Relaxed crystal structures

Ca2LaN (I4/mmm), relaxed in r2SCAN:
{"group": "I4/mmm", "cell": {"a": 3.767, "c": 15.693}, "sites": [["Ca", "4e", 0, 0, 0.3413], ["La", "2a", 0, 0, 0], ["N", "2b", 0, 0, 0.5]]}

Zr2AlN (Cmcm), relaxed in r2SCAN:
{"group": "Cmcm", "cell": {"a": 3.247, "b": 17.506, "c": 4.473}, "sites": [["Zr", "4c", 0, 0.1063, 0.25], ["Zr", "4c", 0, 0.291, 0.25], ["Al", "4c", 0, 0.4599, 0.25], ["N", "4c", 0, 0.7024, 0.25]]}
